Relaxed surfaces of Ba2Ru3O10 (C2/m)

Miller indices refer to the conventional cell with roughly a = 18.6 Å, b = 5.9 Å, c = 7.9 Å, beta = 112.6°. A slab's termination, or an adsorbate's site, needn't be the most stable one. Unless it was free, the lattice is the bulk crystal's, which may come from another functional.

A (100) slab (16 Ba, 80 O and 24 Ru atoms, net moment 0.5 μB), relaxed in r2SCAN with the first 76 atoms held:
120
Lattice="9.7626 0 0 -2.7612 9.3894 0 0 0 32.793" pbc="T T F"
O 7.324 1.746 11.715
O 1.042 6.458 11.721
O -0.902 4.211 11.81
O 2.621 8.94 11.813
O 0.295 1.181 12.129
Ru 5.396 1.451 12.143
O 3.779 5.89 12.137
Ru -0.892 6.109 12.141
Ru 7.044 3.667 12.152
O 2.383 3.938 12.167
Ru 0.808 8.399 12.155
O 5.9 8.618 12.159
O 3.579 0.907 12.486
O 7.057 5.568 12.482
O 5.116 3.373 12.58
O -1.125 8.05 12.574
Ru 3.668 4.425 13.539
Ru -2.571 9.1 13.529
O 5.88 1.104 13.986
Ba 0.516 3.147 14.046
O 7.515 3.29 13.988
O -0.391 5.785 13.982
Ba 4.025 7.858 14.044
O 1.257 7.998 13.99
O 1.46 0.582 14.403
O 4.948 5.287 14.409
O 8.608 0.731 14.468
O 3.289 3.017 14.541
O 2.336 5.439 14.472
O 6.802 7.697 14.53
Ru 7.106 1.877 15.226
Ru 0.832 6.575 15.221
Ba 3.763 0.714 15.773
Ba 7.261 5.398 15.769
O 5.816 2.842 16.076
O -0.459 7.537 16.068
O 6.704 0.318 16.395
O 8.464 2.662 16.393
O 0.443 5.013 16.395
O 2.184 7.363 16.398
O 1.344 2.488 16.723
O 4.831 7.183 16.715
Ba 3.387 4.627 17.022
Ba 6.885 9.312 17.017
Ru 0.053 3.45 17.569
Ru 3.542 8.148 17.564
O 7.358 7.008 18.25
O 3.846 2.329 18.26
O 8.312 4.586 18.319
O 2.04 9.294 18.322
O 2.187 0.054 18.387
O 5.699 4.738 18.381
Ba 6.623 2.168 18.747
Ba 0.369 6.878 18.745
O -0.372 2.027 18.801
O 1.276 4.24 18.808
O 3.133 6.735 18.803
O 4.768 8.922 18.805
Ru 3.456 0.925 19.261
Ru 6.979 5.6 19.252
O 2.01 1.975 20.216
O 5.532 6.652 20.21
O 3.59 4.458 20.308
O 7.068 9.118 20.305
O 4.748 1.408 20.632
Ru 0.077 1.626 20.636
Ru 1.777 3.917 20.65
O -1.498 6.087 20.624
Ru 3.604 6.358 20.639
Ru 5.252 8.574 20.647
O 6.869 4.135 20.654
O 0.59 8.845 20.662
O 8.026 1.085 20.977
O 1.787 5.814 20.981
O -0.157 3.567 21.07
O 3.323 8.28 21.075
O 5.367 2.341 7.818
O -0.855 7.028 7.832
O 2.367 0.283 8.171
O 5.878 4.978 8.166
Ba -1.059 4.529 8.747
Ba 2.445 9.239 8.745
Ru 5.284 3.54 9.083
Ru -0.967 8.231 9.091
O 3.724 4.216 9.665
O -2.54 8.885 9.663
O -0.574 2.104 9.762
O 2.908 6.818 9.774
O 1.214 4.518 9.881
O 4.723 9.204 9.865
O 4.941 1.878 10.318
O 6.655 4.002 10.256
O -1.328 6.556 10.32
O 0.398 8.714 10.262
Ba 2.176 2.017 10.395
Ba 5.668 6.697 10.392
Ru 8.693 0.746 10.785
Ru 2.411 5.464 10.796
Ru 8.248 4.579 21.992
Ru 1.963 9.29 22.003
Ba 5.042 3.412 22.398
Ba -1.23 8.092 22.398
O 0.616 1.321 22.463
O 2.192 3.587 22.532
O 4.128 6.03 22.469
O 5.681 8.27 22.534
O 5.897 0.849 22.945
O -0.345 5.531 22.932
O 7.762 3.203 22.994
O 1.491 7.906 23.005
O 3.178 0.799 23.147
O 6.699 5.503 23.146
Ru 2.104 2.131 23.698
Ru 5.612 6.818 23.707
Ba 8.349 0.978 24.046
Ba 2.095 5.682 24.048
O 3.324 3.089 24.62
O 6.824 7.793 24.625
O 0.914 1.905 24.954
O 4.432 6.569 24.968

A (100) slab (16 Ba, 80 O and 24 Ru atoms, net moment 0.3 μB), relaxed in r2SCAN with the first 62 atoms held:
120
Lattice="9.7626 0 0 -2.7612 9.3894 0 0 0 32.793" pbc="T T F"
O 5.367 2.341 6.568
O -0.855 7.028 6.582
O 2.367 0.283 6.921
O 5.878 4.978 6.916
Ba -1.059 4.529 7.497
Ba 2.445 9.239 7.495
Ru 5.284 3.54 7.833
Ru -0.967 8.231 7.841
O 3.724 4.216 8.415
O -2.54 8.885 8.413
O -0.574 2.104 8.512
O 2.908 6.818 8.524
O 1.214 4.518 8.631
O 4.723 9.204 8.615
O 6.655 4.002 9.006
O 0.398 8.714 9.012
O 4.941 1.878 9.068
Ba 2.176 2.017 9.145
O -1.328 6.556 9.07
Ba 5.668 6.697 9.142
Ru 8.693 0.746 9.535
Ru 2.411 5.464 9.546
O 7.324 1.746 10.465
O 1.042 6.458 10.471
O -0.902 4.211 10.56
O 2.621 8.94 10.563
O 0.295 1.181 10.879
Ru 5.396 1.451 10.893
Ru 7.044 3.667 10.902
O 2.383 3.938 10.917
O 3.779 5.89 10.887
Ru -0.892 6.109 10.891
Ru 0.808 8.399 10.905
O 5.9 8.618 10.909
O 3.579 0.907 11.236
O 7.057 5.568 11.232
O 5.116 3.373 11.33
O -1.125 8.05 11.324
Ru 3.668 4.425 12.289
Ru -2.571 9.1 12.279
O 5.88 1.104 12.736
O 7.515 3.29 12.738
O -0.391 5.785 12.732
O 1.257 7.998 12.74
Ba 0.516 3.147 12.796
Ba 4.025 7.858 12.794
O 1.46 0.582 13.153
O 8.608 0.731 13.218
O 4.948 5.287 13.159
O 2.336 5.439 13.222
O 3.289 3.017 13.291
O 6.802 7.697 13.28
Ru 7.106 1.877 13.976
Ru 0.832 6.575 13.971
Ba 3.763 0.714 14.523
Ba 7.261 5.398 14.519
O 5.816 2.842 14.826
O -0.459 7.537 14.818
O 6.704 0.318 15.145
O 8.464 2.662 15.143
O 0.443 5.013 15.145
O 2.184 7.363 15.148
O 1.352 2.493 15.463
O 4.843 7.185 15.459
Ba 3.405 4.623 15.762
Ba 6.91 9.314 15.758
Ru 0.051 3.452 16.31
Ru 3.546 8.146 16.309
O 2.229 0.113 17.068
O 3.931 2.363 17.131
O 8.327 4.607 17.095
O 5.726 4.808 17.067
O 7.432 7.056 17.135
O 2.07 9.306 17.1
Ba 6.656 2.196 17.485
O 1.314 4.284 17.516
Ba 0.392 6.892 17.482
O 4.816 8.975 17.512
O -0.337 2.059 17.571
O 3.161 6.755 17.572
Ru 3.469 0.915 18.036
Ru 6.967 5.606 18.035
O 2.049 1.996 18.977
O 3.629 4.442 19.042
O 5.549 6.689 18.977
O -2.632 9.136 19.041
Ru 1.78 3.945 19.318
Ru 5.28 8.639 19.315
Ru 0.117 1.644 19.414
O 6.907 4.192 19.418
Ru 3.617 6.339 19.414
O 0.645 8.887 19.419
O 4.81 1.419 19.478
O -1.451 6.112 19.478
O 8.043 1.13 19.755
O -0.124 3.631 19.823
O 1.781 5.825 19.757
O 3.376 8.327 19.822
Ru 8.315 4.647 20.784
Ru 2.053 9.341 20.784
O 0.669 1.352 21.219
Ba 5.091 3.446 21.167
O 2.218 3.624 21.239
O 4.169 6.047 21.22
Ba -1.17 8.139 21.166
O 5.718 8.319 21.237
O 7.773 3.23 21.698
O 1.514 7.923 21.699
O 5.964 0.839 21.79
O -0.297 5.533 21.792
O 3.236 0.848 21.939
O 6.737 5.545 21.935
Ru 2.155 2.2 22.425
Ru 5.656 6.896 22.424
Ba 8.418 1.016 22.809
Ba 2.157 5.709 22.812
O 3.368 3.179 23.347
O 6.869 7.876 23.345
O 0.963 2.027 23.69
O 4.465 6.721 23.69

A (100) slab (16 Ba, 80 O and 24 Ru atoms, net moment 0.2 μB), relaxed in r2SCAN with the first 62 atoms held:
120
Lattice="9.7626 0 0 -2.7612 9.3894 0 0 0 32.793" pbc="T T F"
O 0.914 1.905 6.589
O 4.432 6.569 6.575
O 3.324 3.089 6.923
O 6.824 7.793 6.918
Ba 8.349 0.978 7.497
Ba 2.095 5.682 7.495
Ru 2.104 2.131 7.845
Ru 5.612 6.818 7.836
O 3.178 0.799 8.396
O 6.699 5.503 8.397
O 7.762 3.203 8.549
O 1.491 7.906 8.538
O 5.897 0.849 8.598
O -0.345 5.531 8.611
O 2.192 3.587 9.011
O 5.681 8.27 9.009
O 0.616 1.321 9.08
Ba 5.042 3.412 9.145
O 4.128 6.03 9.074
Ba -1.23 8.092 9.145
Ru 1.963 9.29 9.54
Ru 8.248 4.579 9.551
O -0.157 3.567 10.473
O 3.323 8.28 10.468
O 8.026 1.085 10.566
O 1.787 5.814 10.562
O 4.748 1.408 10.911
Ru 0.077 1.626 10.907
Ru 1.777 3.917 10.893
O 6.869 4.135 10.889
O -1.498 6.087 10.919
Ru 3.604 6.358 10.904
Ru 5.252 8.574 10.896
O 0.59 8.845 10.881
O 3.59 4.458 11.235
O 7.068 9.118 11.238
O 2.01 1.975 11.327
O 5.532 6.652 11.333
Ru 3.456 0.925 12.282
Ru 6.979 5.6 12.291
O -0.372 2.027 12.742
O 1.276 4.24 12.735
O 3.133 6.735 12.74
O 4.768 8.922 12.738
Ba 6.623 2.168 12.796
Ba 0.369 6.878 12.798
O 2.187 0.054 13.156
O 8.312 4.586 13.224
O 5.699 4.738 13.162
O 2.04 9.294 13.221
O 3.846 2.329 13.283
O 7.358 7.008 13.293
Ru 0.053 3.45 13.974
Ru 3.542 8.148 13.979
Ba 3.387 4.627 14.521
Ba 6.885 9.312 14.526
O 1.344 2.488 14.82
O 4.831 7.183 14.828
O 6.704 0.318 15.148
O 0.443 5.013 15.148
O 2.184 7.363 15.145
O 8.464 2.662 15.15
O 5.806 2.839 15.461
O -0.466 7.532 15.465
Ba 3.755 0.731 15.761
Ba 7.257 5.422 15.766
Ru 7.098 1.875 16.313
Ru 0.83 6.569 16.313
O 3.297 3.029 17.031
O 6.796 7.72 17.038
O 8.612 0.757 17.102
O 2.351 5.457 17.099
O 1.454 0.612 17.174
O 4.955 5.31 17.177
Ba 0.525 3.173 17.482
O 7.542 3.332 17.519
Ba 4.024 7.87 17.485
O 1.277 8.028 17.518
O 5.877 1.12 17.573
O -0.385 5.812 17.576
Ru 3.687 4.426 18.037
Ru -2.574 9.119 18.039
O 3.531 0.904 19.047
O 5.132 3.378 18.981
O 7.031 5.597 19.05
O -1.129 8.072 18.982
Ru 7.079 3.679 19.319
Ru 0.817 8.375 19.319
Ru 5.351 1.428 19.42
O 2.367 3.983 19.412
Ru -0.911 6.121 19.422
O 5.868 8.675 19.416
O 0.302 1.18 19.496
O 3.801 5.877 19.496
O 7.326 1.765 19.827
O -0.88 4.214 19.759
O 1.063 6.462 19.827
O 2.621 8.91 19.758
Ru 8.674 0.789 20.793
Ru 2.413 5.488 20.792
O 4.919 1.882 21.225
Ba 2.173 2.036 21.171
O 6.66 4.011 21.244
O -1.342 6.576 21.226
Ba 5.674 6.728 21.174
O 0.397 8.708 21.244
O 1.208 4.536 21.679
O 4.706 9.231 21.681
O -0.593 2.132 21.825
O 2.905 6.83 21.826
O 3.719 4.217 21.931
O -2.547 8.906 21.935
Ru 5.314 3.556 22.43
Ru -0.948 8.251 22.43
Ba -1.085 4.555 22.816
Ba 2.413 9.252 22.819
O 2.408 0.303 23.352
O 5.912 4.995 23.353
O 5.473 2.363 23.697
O -0.783 7.058 23.696

A (100) slab with H added as an adsorbate (16 Ba, 1 H, 80 O and 24 Ru atoms, net moment 1.3 μB), relaxed in r2SCAN with the first 62 atoms held:
121
Lattice="9.7626 0 0 -2.7612 9.3894 0 0 0 32.793" pbc="T T F"
O 5.367 2.341 6.568
O -0.855 7.028 6.582
O 2.367 0.283 6.921
O 5.878 4.978 6.916
Ba -1.059 4.529 7.497
Ba 2.445 9.239 7.495
Ru 5.284 3.54 7.833
Ru -0.967 8.231 7.841
O 3.724 4.216 8.415
O -2.54 8.885 8.413
O -0.574 2.104 8.512
O 2.908 6.818 8.524
O 1.214 4.518 8.631
O 4.723 9.204 8.615
O 6.655 4.002 9.006
O 0.398 8.714 9.012
O 4.941 1.878 9.068
Ba 2.176 2.017 9.145
O -1.328 6.556 9.07
Ba 5.668 6.697 9.142
Ru 8.693 0.746 9.535
Ru 2.411 5.464 9.546
O 7.324 1.746 10.465
O 1.042 6.458 10.471
O -0.902 4.211 10.56
O 2.621 8.94 10.563
O 0.295 1.181 10.879
Ru 5.396 1.451 10.893
Ru 7.044 3.667 10.902
O 2.383 3.938 10.917
O 3.779 5.89 10.887
Ru -0.892 6.109 10.891
Ru 0.808 8.399 10.905
O 5.9 8.618 10.909
O 3.579 0.907 11.236
O 7.057 5.568 11.232
O 5.116 3.373 11.33
O -1.125 8.05 11.324
Ru 3.668 4.425 12.289
Ru -2.571 9.1 12.279
O 5.88 1.104 12.736
O 7.515 3.29 12.738
O -0.391 5.785 12.732
O 1.257 7.998 12.74
Ba 0.516 3.147 12.796
Ba 4.025 7.858 12.794
O 1.46 0.582 13.153
O 8.608 0.731 13.218
O 4.948 5.287 13.159
O 2.336 5.439 13.222
O 3.289 3.017 13.291
O 6.802 7.697 13.28
Ru 7.106 1.877 13.976
Ru 0.832 6.575 13.971
Ba 3.763 0.714 14.523
Ba 7.261 5.398 14.519
O 5.816 2.842 14.826
O -0.459 7.537 14.818
O 6.704 0.318 15.145
O 8.464 2.662 15.143
O 0.443 5.013 15.145
O 2.184 7.363 15.148
O 1.358 2.493 15.471
O 4.843 7.182 15.46
Ba 3.413 4.62 15.771
Ba 6.905 9.317 15.75
Ru 0.058 3.455 16.314
Ru 3.546 8.145 16.309
O 2.225 0.119 17.062
O 3.932 2.361 17.149
O 8.332 4.607 17.099
O 5.732 4.795 17.095
O 7.425 7.052 17.11
O 2.065 9.302 17.101
Ba 6.652 2.195 17.483
O 1.307 4.285 17.517
Ba 0.394 6.893 17.478
O 4.812 8.973 17.515
O -0.345 2.057 17.568
O 3.162 6.755 17.574
Ru 3.464 0.905 18.042
Ru 6.983 5.612 18.037
O 2.044 1.994 18.98
O 3.641 4.451 19.038
O 5.558 6.692 18.978
O -2.633 9.129 19.03
Ru 1.795 3.953 19.322
Ru 5.281 8.636 19.317
Ru 0.113 1.639 19.391
O 6.913 4.181 19.43
Ru 3.627 6.347 19.416
O 0.647 8.886 19.424
O 4.811 1.416 19.489
O -1.445 6.102 19.469
O 8.046 1.129 19.755
O -0.109 3.609 19.848
O 1.79 5.832 19.762
O 3.377 8.332 19.831
Ru 8.307 4.623 20.786
Ru 2.06 9.351 20.796
O 0.676 1.269 21.221
Ba 5.09 3.434 21.179
O 2.279 3.63 21.228
O 4.176 6.051 21.222
Ba -1.156 8.112 21.16
O 5.724 8.315 21.238
O 7.781 3.217 21.73
O 1.507 7.938 21.712
O 5.987 0.823 21.812
O -0.305 5.532 21.777
O 6.736 5.542 21.946
O 3.271 0.906 21.951
Ru 2.047 2.169 22.318
Ru 5.653 6.894 22.425
Ba 8.436 1.006 22.829
Ba 2.137 5.708 22.797
O 3.421 3.264 23.417
O 6.868 7.879 23.352
O 0.916 2.268 23.652
O 4.459 6.729 23.693
H 3.56 2.843 24.27

A (100) slab with H added as an adsorbate (16 Ba, 1 H, 80 O and 24 Ru atoms, net moment 0.7 μB), relaxed in r2SCAN with the first 62 atoms held:
121
Lattice="9.7626 0 0 -2.7612 9.3894 0 0 0 32.793" pbc="T T F"
O 0.914 1.905 6.589
O 4.432 6.569 6.575
O 3.324 3.089 6.923
O 6.824 7.793 6.918
Ba 8.349 0.978 7.497
Ba 2.095 5.682 7.495
Ru 2.104 2.131 7.845
Ru 5.612 6.818 7.836
O 3.178 0.799 8.396
O 6.699 5.503 8.397
O 7.762 3.203 8.549
O 1.491 7.906 8.538
O 5.897 0.849 8.598
O -0.345 5.531 8.611
O 2.192 3.587 9.011
O 5.681 8.27 9.009
O 0.616 1.321 9.08
Ba 5.042 3.412 9.145
O 4.128 6.03 9.074
Ba -1.23 8.092 9.145
Ru 1.963 9.29 9.54
Ru 8.248 4.579 9.551
O -0.157 3.567 10.473
O 3.323 8.28 10.468
O 8.026 1.085 10.566
O 1.787 5.814 10.562
O 4.748 1.408 10.911
Ru 0.077 1.626 10.907
Ru 1.777 3.917 10.893
O 6.869 4.135 10.889
O -1.498 6.087 10.919
Ru 3.604 6.358 10.904
Ru 5.252 8.574 10.896
O 0.59 8.845 10.881
O 3.59 4.458 11.235
O 7.068 9.118 11.238
O 2.01 1.975 11.327
O 5.532 6.652 11.333
Ru 3.456 0.925 12.282
Ru 6.979 5.6 12.291
O -0.372 2.027 12.742
O 1.276 4.24 12.735
O 3.133 6.735 12.74
O 4.768 8.922 12.738
Ba 6.623 2.168 12.796
Ba 0.369 6.878 12.798
O 2.187 0.054 13.156
O 8.312 4.586 13.224
O 5.699 4.738 13.162
O 2.04 9.294 13.221
O 3.846 2.329 13.283
O 7.358 7.008 13.293
Ru 0.053 3.45 13.974
Ru 3.542 8.148 13.979
Ba 3.387 4.627 14.521
Ba 6.885 9.312 14.526
O 1.344 2.488 14.82
O 4.831 7.183 14.828
O 6.704 0.318 15.148
O 0.443 5.013 15.148
O 2.184 7.363 15.145
O 8.464 2.662 15.15
O 5.802 2.843 15.468
O -0.469 7.532 15.466
Ba 3.752 0.729 15.757
Ba 7.253 5.424 15.772
Ru 7.097 1.88 16.316
Ru 0.829 6.568 16.313
O 3.293 3.026 17.039
O 8.604 0.758 17.106
O 2.347 5.455 17.103
O 6.784 7.721 17.052
O 1.447 0.608 17.161
O 4.95 5.305 17.181
Ba 0.521 3.174 17.48
O 7.539 3.32 17.522
Ba 4.021 7.864 17.484
O 1.272 8.024 17.521
O 5.873 1.106 17.568
O -0.387 5.811 17.577
Ru 3.68 4.425 18.043
Ru -2.58 9.128 18.041
O 3.52 0.899 19.038
O 5.129 3.374 18.983
O 7.034 5.609 19.04
O -1.134 8.079 18.983
Ru 7.079 3.695 19.324
Ru 0.811 8.373 19.32
Ru 5.343 1.422 19.396
O 2.359 3.983 19.421
Ru -0.911 6.131 19.424
O 5.853 8.677 19.424
O 0.285 1.185 19.489
O 3.796 5.874 19.502
O -0.881 4.224 19.764
O 1.063 6.461 19.835
O 2.614 8.912 19.757
O 7.297 1.775 19.853
Ru 8.653 0.779 20.793
Ru 2.411 5.487 20.804
O 4.834 1.864 21.225
Ba 2.136 2.04 21.168
O 6.641 4.078 21.231
O -1.344 6.581 21.228
Ba 5.659 6.722 21.182
O 0.388 8.71 21.244
O 1.209 4.538 21.698
O 4.693 9.23 21.704
O -0.598 2.127 21.816
O 2.888 6.841 21.835
O 3.75 4.255 21.949
O -2.55 8.907 21.944
Ru 5.307 3.439 22.322
Ru -0.952 8.247 22.432
Ba -1.096 4.536 22.81
Ba 2.402 9.262 22.827
O 2.412 0.299 23.36
O 5.962 5.07 23.419
O 5.732 2.383 23.653
O -0.784 7.053 23.7
H 5.517 5.085 24.271

A (100) slab with H added as an adsorbate (16 Ba, 1 H, 80 O and 24 Ru atoms, net moment 1.3 μB), relaxed in r2SCAN with the first 62 atoms held:
121
Lattice="9.7626 0 0 -2.7612 9.3894 0 0 0 32.793" pbc="T T F"
O 5.367 2.341 6.568
O -0.855 7.028 6.582
O 2.367 0.283 6.921
O 5.878 4.978 6.916
Ba -1.059 4.529 7.497
Ba 2.445 9.239 7.495
Ru 5.284 3.54 7.833
Ru -0.967 8.231 7.841
O 3.724 4.216 8.415
O -2.54 8.885 8.413
O -0.574 2.104 8.512
O 2.908 6.818 8.524
O 1.214 4.518 8.631
O 4.723 9.204 8.615
O 6.655 4.002 9.006
O 0.398 8.714 9.012
O 4.941 1.878 9.068
Ba 2.176 2.017 9.145
O -1.328 6.556 9.07
Ba 5.668 6.697 9.142
Ru 8.693 0.746 9.535
Ru 2.411 5.464 9.546
O 7.324 1.746 10.465
O 1.042 6.458 10.471
O -0.902 4.211 10.56
O 2.621 8.94 10.563
O 0.295 1.181 10.879
Ru 5.396 1.451 10.893
Ru 7.044 3.667 10.902
O 2.383 3.938 10.917
O 3.779 5.89 10.887
Ru -0.892 6.109 10.891
Ru 0.808 8.399 10.905
O 5.9 8.618 10.909
O 3.579 0.907 11.236
O 7.057 5.568 11.232
O 5.116 3.373 11.33
O -1.125 8.05 11.324
Ru 3.668 4.425 12.289
Ru -2.571 9.1 12.279
O 5.88 1.104 12.736
O 7.515 3.29 12.738
O -0.391 5.785 12.732
O 1.257 7.998 12.74
Ba 0.516 3.147 12.796
Ba 4.025 7.858 12.794
O 1.46 0.582 13.153
O 8.608 0.731 13.218
O 4.948 5.287 13.159
O 2.336 5.439 13.222
O 3.289 3.017 13.291
O 6.802 7.697 13.28
Ru 7.106 1.877 13.976
Ru 0.832 6.575 13.971
Ba 3.763 0.714 14.523
Ba 7.261 5.398 14.519
O 5.816 2.842 14.826
O -0.459 7.537 14.818
O 6.704 0.318 15.145
O 8.464 2.662 15.143
O 0.443 5.013 15.145
O 2.184 7.363 15.148
O 1.344 2.486 15.465
O 4.843 7.189 15.464
Ba 3.393 4.647 15.751
Ba 6.92 9.31 15.77
Ru 0.048 3.45 16.311
Ru 3.545 8.149 16.316
O 5.72 4.815 17.048
O 2.235 0.093 17.119
O 3.894 2.372 17.062
O 8.32 4.603 17.09
O 7.432 7.052 17.149
O 2.076 9.323 17.102
Ba 6.653 2.194 17.479
O 1.31 4.284 17.517
Ba 0.386 6.889 17.477
O 4.812 8.974 17.523
O -0.344 2.053 17.574
O 3.159 6.766 17.583
Ru 3.486 0.955 18.024
Ru 6.958 5.594 18.033
O 2.048 2.004 18.975
O 3.628 4.448 19.035
O 5.546 6.681 18.983
O -2.651 9.12 19.058
Ru 1.78 3.952 19.319
Ru 5.266 8.629 19.328
Ru 0.107 1.631 19.412
O 6.907 4.183 19.402
Ru 3.621 6.342 19.428
O 0.616 8.821 19.42
O 4.794 1.414 19.462
O -1.448 6.098 19.484
O 8.025 1.12 19.778
O -0.117 3.625 19.818
O 1.781 5.831 19.766
O 3.347 8.327 19.857
Ru 1.933 9.271 20.718
Ru 8.327 4.641 20.779
Ba 5.102 3.431 21.148
O 0.669 1.351 21.212
O 2.228 3.625 21.241
O 4.174 6.036 21.228
Ba -1.177 8.093 21.21
O 5.706 8.307 21.25
O 7.76 3.221 21.671
O -0.281 5.49 21.808
O 3.205 0.812 21.896
O 6.756 5.558 21.923
O 1.523 7.923 21.865
O 5.867 0.821 22.131
Ru 2.155 2.189 22.401
Ru 5.653 6.88 22.435
Ba 8.432 1.016 22.806
Ba 2.164 5.704 22.843
H 5.263 0.763 22.883
O 3.423 3.099 23.323
O 6.853 7.875 23.364
O 0.974 2.058 23.681
O 4.488 6.655 23.716
